Relaxed surfaces of LiRh2O4 (P2/m)

Miller indices refer to the conventional cell with roughly a = 5.3 Å, b = 3.0 Å, c = 5.0 Å, beta = 110.6°. A slab's termination, or an adsorbate's site, needn't be the most stable one. Unless it was free, the lattice is the bulk crystal's, which may come from another functional.

A (001) slab (6 Li, 24 O and 12 Rh atoms), relaxed in r2SCAN with the first 16 atoms held:
42
Lattice="6.0811 0 0 -3.0406 5.2844 0 0 0 28.5387" pbc="T T F"
Li -1.52 2.904 11.903
Li 1.52 2.904 11.903
O 0 2.125 13.236
O 3.041 2.125 13.236
O -1.52 4.747 13.315
O 1.52 4.747 13.315
Rh 1.52 1.229 14.269
Rh 4.561 1.229 14.269
Rh 0 3.872 14.269
Rh 3.041 3.872 14.269
O -1.52 2.997 15.224
O 1.52 2.997 15.224
O 0 0.334 15.303
O 3.041 0.334 15.303
Li -1.52 4.84 16.636
Li 1.52 4.84 16.636
Li 4.561 1.066 7.537
O -0.04 0.208 8.525
O 3.081 0.207 8.525
O -1.52 2.834 8.495
O 1.521 2.869 8.664
Rh -0.01 1.968 9.538
Rh 3.051 1.968 9.538
Rh -1.52 4.614 9.511
Rh 1.52 4.615 9.588
O 1.52 1.09 10.472
O 4.561 1.113 10.536
O -0.029 3.708 10.575
O 3.069 3.708 10.575
O 1.521 1.346 18.003
O -0.029 4.035 17.964
O 3.069 4.035 17.964
O 4.561 1.369 18.067
Rh 0.01 0.491 19.001
Rh 3.031 0.491 19.001
Rh -1.52 3.129 19.028
Rh 1.52 3.128 18.95
O 1.521 4.874 19.875
O 0.04 2.251 20.014
O 3 2.251 20.014
O -1.52 4.909 20.044
Li 1.52 1.393 21.001

A (001) slab (6 Li, 24 O and 12 Rh atoms, net moment 1 μB), relaxed in r2SCAN with the first 14 atoms held:
42
Lattice="6.0811 0 0 -3.0406 5.2844 0 0 0 27.2055" pbc="T T F"
O 0 2.125 11.903
O 3.041 2.125 11.903
O -1.52 4.747 11.982
O 1.52 4.747 11.982
Rh 1.52 1.229 12.936
Rh 4.561 1.229 12.936
Rh 0 3.872 12.936
Rh 3.041 3.872 12.936
O -1.52 2.997 13.891
O 1.52 2.997 13.891
O 0 0.334 13.969
O 3.041 0.334 13.969
Li -1.52 4.84 15.303
Li 1.52 4.84 15.303
O -1.52 2.902 7.237
O 1.52 2.902 7.237
O 0 0.208 7.286
O 3.041 0.208 7.286
Rh 0 1.997 8.134
Rh 3.041 1.997 8.134
Rh -1.52 4.629 8.205
Rh 1.52 4.629 8.205
O 1.52 1.153 9.149
O 4.561 1.153 9.149
O 0 3.7 9.227
O 3.041 3.7 9.227
Li -1.52 2.74 10.523
Li 1.52 2.74 10.523
O 1.52 1.393 16.728
O 4.561 1.393 16.728
O 0 4.045 16.656
O 3.041 4.045 16.656
Rh 0 0.506 17.673
Rh 3.041 0.507 17.673
Rh -1.52 3.165 17.691
Rh 1.52 3.165 17.691
O -1.52 4.937 18.73
O 1.52 4.937 18.73
O 0 2.244 18.803
O 3.041 2.244 18.803
Li 1.52 1.378 19.578
Li 4.561 1.378 19.578
